Relaxed structures: Pm-3m SrHg(110) on P63/m LaBr3(10-11)

6 cells of SrHg(110) on 2 of LaBr3(10-11), with [001] along [1-210]; the film is strained by +1.0% and −1.5% in the plane and +0.1% along its normal. The learned potential PET-MAD placed the film on the substrate, for up to three pairs of terminations. DFT then relaxed up to 6 Å on each side of the interface, with the rest of the substrate held and the rest of the film rigid, and the same atoms of each slab alone.

The interface (60 Br, 30 Hg, 20 La and 30 Sr atoms), relaxed in r2SCAN+rVV10:
140
Lattice="7.973 0 0 0 16.5002 0 0 0 46.08" pbc="T T F"
Br 2.148 4.457 6.931
Br 6.135 12.707 6.931
Br 0.496 0.732 7.045
Br 4.482 8.982 7.045
Br 6.814 5.677 7.611
Br 2.827 13.927 7.611
La 4.009 6.221 8.45
La 0.023 14.471 8.45
La 0.025 3.104 8.898
La 4.012 11.354 8.898
Br 4.858 3.247 9.149
Br 0.872 11.497 9.149
Br 6.678 0.307 9.946
Br 2.692 8.557 9.946
Br 1.845 5.114 10.397
Br 5.831 13.364 10.397
Br 2.068 1.53 10.625
Br 6.054 9.78 10.625
Br 5.299 6.289 11.169
Br 1.312 14.539 11.169
Br 7.13 3.329 11.892
Br 3.144 11.579 11.892
La 3.988 3.618 12.097
La 0.001 11.868 12.097
La 0 0.472 12.717
La 3.987 8.722 12.717
Br 4.833 0.77 12.912
Br 0.847 9.02 12.912
Br 2.725 6.058 13.673
Br 6.712 14.308 13.673
Br 1.878 2.598 14.108
Br 5.865 10.848 14.108
Br 6.095 7.286 14.476
Br 2.108 15.536 14.476
Br 5.248 3.826 14.911
Br 1.261 12.076 14.911
Br 7.126 0.864 15.671
Br 3.139 9.114 15.671
La 3.987 1.163 15.866
La 0 9.413 15.866
La 3.987 6.251 16.496
La 0 14.501 16.496
Br 0.847 6.549 16.691
Br 4.833 14.799 16.691
Br 2.725 3.587 17.452
Br 6.712 11.837 17.452
Br 1.878 0.127 17.887
Br 5.865 8.377 17.887
Br 6.095 4.815 18.255
Br 2.108 13.065 18.255
Br 5.248 1.355 18.689
Br 1.261 9.605 18.689
Br 3.139 6.643 19.45
Br 7.126 14.893 19.45
La 0 6.941 19.645
La 3.987 15.192 19.645
La 3.977 3.779 20.251
La 0.026 12.003 20.283
Br 0.84 4.043 20.402
Br 4.862 12.287 20.413
Br 2.636 1.109 21.192
Br 6.704 9.324 21.293
Br 5.855 5.809 21.768
Br 1.922 14.099 21.767
Br 6.046 2.196 21.943
Br 2.183 10.469 22.011
Br 1.243 7.041 22.529
Br 5.267 15.345 22.498
La 7.926 4.111 23.307
Br 7.145 12.363 23.297
La 4.081 12.545 23.312
Br 3.019 4.128 23.362
La 3.826 1.262 23.983
La 0.063 9.428 24.103
Br 0.874 1.298 24.483
Br 5.08 9.831 24.658
Br 7.349 6.303 25.329
Br 1.99 11.579 25.297
Br 5.851 3.044 25.358
Br 3.409 15.095 25.363
Sr 1.347 16.296 27.528
Sr 5.328 5.324 27.66
Sr 5.298 10.778 27.672
Sr 1.329 5.405 27.751
Sr 5.288 16.327 27.777
Hg 3.218 2.52 27.866
Hg 7.438 8.326 27.956
Hg 3.268 8.062 28.128
Sr 1.299 10.911 28.082
Hg 7.205 13.609 28.109
Hg 7.47 2.562 28.213
Hg 3.408 13.535 28.334
Hg 7.282 5.334 30.444
Hg 3.353 5.32 30.482
Hg 3.293 16.343 30.456
Hg 7.346 16.37 30.485
Sr 5.355 8.066 30.626
Hg 3.408 10.807 30.603
Hg 7.225 10.859 30.624
Sr 1.394 2.596 30.669
Sr 5.286 2.59 30.66
Sr 1.316 8.064 30.706
Sr 1.304 13.638 30.727
Sr 5.36 13.6 30.741
Hg 3.332 2.589 33.357
Hg 7.318 2.589 33.357
Sr 1.339 5.339 33.357
Sr 5.325 5.339 33.357
Hg 3.332 8.089 33.357
Hg 7.318 8.089 33.357
Sr 1.339 10.839 33.357
Sr 5.325 10.839 33.357
Hg 3.332 13.589 33.357
Hg 7.318 13.589 33.357
Sr 1.339 16.339 33.357
Sr 5.325 16.339 33.357
Sr 1.338 2.588 36.105
Sr 5.325 2.588 36.105
Sr 1.338 8.088 36.105
Sr 5.325 8.088 36.105
Sr 1.338 13.588 36.105
Sr 5.325 13.588 36.105
Hg 3.331 5.342 36.211
Hg 7.318 5.342 36.211
Hg 3.331 10.842 36.211
Hg 7.318 10.842 36.211
Hg 3.331 16.342 36.211
Hg 7.318 16.342 36.211
Hg 3.324 2.586 38.764
Hg 7.31 2.586 38.764
Hg 3.324 8.086 38.764
Hg 7.31 8.086 38.764
Hg 3.324 13.586 38.764
Hg 7.31 13.586 38.764
Sr 1.335 5.337 38.988
Sr 5.321 5.337 38.988
Sr 1.335 10.837 38.988
Sr 5.321 10.837 38.988
Sr 1.335 16.337 38.988
Sr 5.321 16.337 38.988

The strained slab of Pm-3m SrHg(110) alone (30 Hg and 30 Sr atoms), relaxed in r2SCAN+rVV10:
60
Lattice="7.973 0 0 0 16.5002 0 0 0 25.6" pbc="T T F"
Sr 1.31 5.337 7.216
Sr 5.297 5.336 7.216
Sr 1.311 10.831 7.215
Sr 5.297 10.841 7.218
Sr 1.31 16.342 7.216
Sr 5.296 16.332 7.216
Hg 3.307 2.587 7.495
Hg 7.285 2.588 7.494
Hg 3.308 8.087 7.494
Hg 7.284 8.087 7.494
Hg 3.294 13.588 7.493
Hg 7.299 13.586 7.494
Hg 3.305 5.338 9.975
Hg 7.29 5.336 9.976
Hg 3.304 10.839 9.976
Hg 7.293 10.836 9.975
Hg 3.302 16.337 9.974
Hg 7.293 16.337 9.975
Sr 1.311 2.588 10.104
Sr 5.298 2.584 10.106
Sr 1.311 8.084 10.103
Sr 5.298 8.087 10.105
Sr 1.312 13.585 10.106
Sr 5.298 13.586 10.102
Hg 3.304 2.584 12.812
Hg 7.291 2.584 12.812
Sr 1.311 5.335 12.812
Sr 5.298 5.335 12.812
Hg 3.304 8.085 12.812
Hg 7.291 8.085 12.812
Sr 1.311 10.835 12.812
Sr 5.298 10.835 12.812
Hg 3.304 13.585 12.812
Hg 7.291 13.585 12.812
Sr 1.311 16.335 12.812
Sr 5.298 16.335 12.812
Sr 1.311 2.583 15.56
Sr 5.297 2.583 15.56
Sr 1.311 8.083 15.56
Sr 5.297 8.083 15.56
Sr 1.311 13.583 15.56
Sr 5.297 13.583 15.56
Hg 3.304 5.337 15.666
Hg 7.29 5.337 15.666
Hg 3.304 10.837 15.666
Hg 7.29 10.837 15.666
Hg 3.304 16.337 15.666
Hg 7.29 16.337 15.666
Hg 3.296 2.581 18.219
Hg 7.283 2.581 18.219
Hg 3.296 8.081 18.219
Hg 7.283 8.081 18.219
Hg 3.296 13.582 18.219
Hg 7.283 13.582 18.219
Sr 1.307 5.332 18.443
Sr 5.294 5.332 18.443
Sr 1.307 10.832 18.443
Sr 5.294 10.832 18.443
Sr 1.307 16.332 18.443
Sr 5.294 16.332 18.443
